Relaxed crystal structures

Rh3Pd3SbAs2 (P-62m), relaxed in r2SCAN:
{"group": "P-62m", "cell": {"a": 6.523, "c": 3.848}, "sites": [["Pd", "3f", 0.4028, 0, 0], ["Sb", "1a", 0, 0, 0], ["As", "2d", "1/3", "2/3", 0.5], ["Rh", "3g", 0.7242, 0, 0.5]]}

Ni3Pd3BAs2 (P-62m), relaxed in r2SCAN:
{"group": "P-62m", "cell": {"a": 6.074, "c": 3.536}, "sites": [["Pd", "3f", 0.3708, 0, 0], ["B", "1a", 0, 0, 0], ["As", "2d", "1/3", "2/3", 0.5], ["Ni", "3g", 0.7611, 0, 0.5]]}

Ni3Pd3SiAs2 (P-62m), relaxed in r2SCAN:
{"group": "P-62m", "cell": {"a": 6.142, "c": 3.685}, "sites": [["Pd", "3f", 0.3921, 0, 0], ["Si", "1a", 0, 0, 0], ["As", "2d", "1/3", "2/3", 0.5], ["Ni", "3g", 0.7538, 0, 0.5]]}

CoPdAs (P-62m), relaxed in r2SCAN:
{"group": "P-62m", "cell": {"a": 6.137, "c": 3.691}, "sites": [["Pd", "3f", 0.4041, 0, 0], ["As", "1a", 0, 0, 0], ["As", "2d", "1/3", "2/3", 0.5], ["Co", "3g", 0.7442, 0, 0.5]]}

Pd6ZnSi2 (P-62m), relaxed in r2SCAN:
{"group": "P-62m", "cell": {"a": 6.385, "c": 3.679}, "sites": [["Pd", "3f", 0.4042, 0, 0], ["Zn", "1a", 0, 0, 0], ["Si", "2d", "1/3", "2/3", 0.5], ["Pd", "3g", 0.7298, 0, 0.5]]}

Pd6GeSi2 (P-62m), relaxed in r2SCAN:
{"group": "P-62m", "cell": {"a": 6.526, "c": 3.532}, "sites": [["Pd", "3f", 0.3955, 0, 0], ["Ge", "1a", 0, 0, 0], ["Si", "2d", "1/3", "2/3", 0.5], ["Pd", "3g", 0.7265, 0, 0.5]]}

NiPdAs (Imm2), no spin, relaxed in r2SCAN:
{"group": "Imm2", "cell": {"a": 3.624, "b": 11.804, "c": 5.958}, "sites": [["Ni", "2a", 0, 0, 0], ["Ni", "4d", 0, 0.3427, 0.4686], ["Pd", "2b", 0, 0.5, 0.8282], ["Pd", "4d", 0, 0.1374, 0.6138], ["As", "2b", 0, 0.5, 0.2418], ["As", "4d", 0, 0.1826, 0.2075]]}

Pd2As (Imm2), no spin, relaxed in r2SCAN:
{"group": "Imm2", "cell": {"a": 3.807, "b": 12.439, "c": 6.21}, "sites": [["Pd", "2a", 0, 0, 0], ["Pd", "4d", 0, 0.3336, 0.4602], ["Pd", "2b", 0, 0.5, 0.83], ["Pd", "4d", 0, 0.1229, 0.6019], ["As", "2b", 0, 0.5, 0.2224], ["As", "4d", 0, 0.1721, 0.219]]}
